Computed properties of KTiPBr2 (P-6m2)

This crystal was derived from KHfPBr2 (P-6m2; itself a randomly generated crystal) by replacing Hf by Ti.

VASP relaxed the cell in PBEsol, with PBE PAW potentials (P, K_sv, Ti_sv, Br), a 450 eV cutoff, Gaussian smearing of 0.1 eV. A copy was also relaxed with the machine-learned potential PET-MAD-S 1.6 and PBE (GPAW).

Computing times, on virtual CPUs of a shared server
Method | k-points | One run
PBEsol (VASP) | 9×9×4 | not given
PBE (GPAW) | 9×9×4 | 67 s on 2 CPUs
PET-MAD-S 1.6 | n/a | under 1 s on 1 CPU
One run is the wall time to compute the 5-atom cell from scratch, at fixed geometry with those k-points, plus any analysis of its bands, orbitals and charges, which differs between methods.

The density of states is a broadened average over interpolated bands, and can be 20% or more from the value at the Fermi level itself. The formation energy's elemental references include the Br2 molecule and orthorhombic P.

Property | PBEsol | PET-MAD-S 1.6 | PBE
Formation energy (eV/atom) | −1.092 | −1.287 | −1.095
Volume per atom (Å³) | 27.71 | 28.32 | 29.03
Bulk modulus (GPa) | 41 | 41 | n/a
Density of states at E_F (states/eV per atom) | 0.26 | n/a | 0.24
Shear modulus (GPa) | 8 | 13 | n/a
Highest phonon at Γ (cm⁻¹) | 330 | 343 | n/a

It has no band gap in PBEsol, and the states at the Fermi level are mainly Ti d and P p.

At 0 K, PBEsol finds no imaginary vibration at the zone centre.

data_KTiPBr2
_symmetry_space_group_name_H-M 'P-6m2'
_symmetry_Int_Tables_number 187
_cell_length_a 4.162
_cell_length_b 4.162
_cell_length_c 9.236
_cell_angle_alpha 90
_cell_angle_beta 90
_cell_angle_gamma 120
loop_
_atom_site_label
_atom_site_fract_x
_atom_site_fract_y
_atom_site_fract_z
P1 0.6667 0.3333 0
K1 0.3333 0.6667 0.5
Br1 0 0 0.2782
Ti1 0 0 0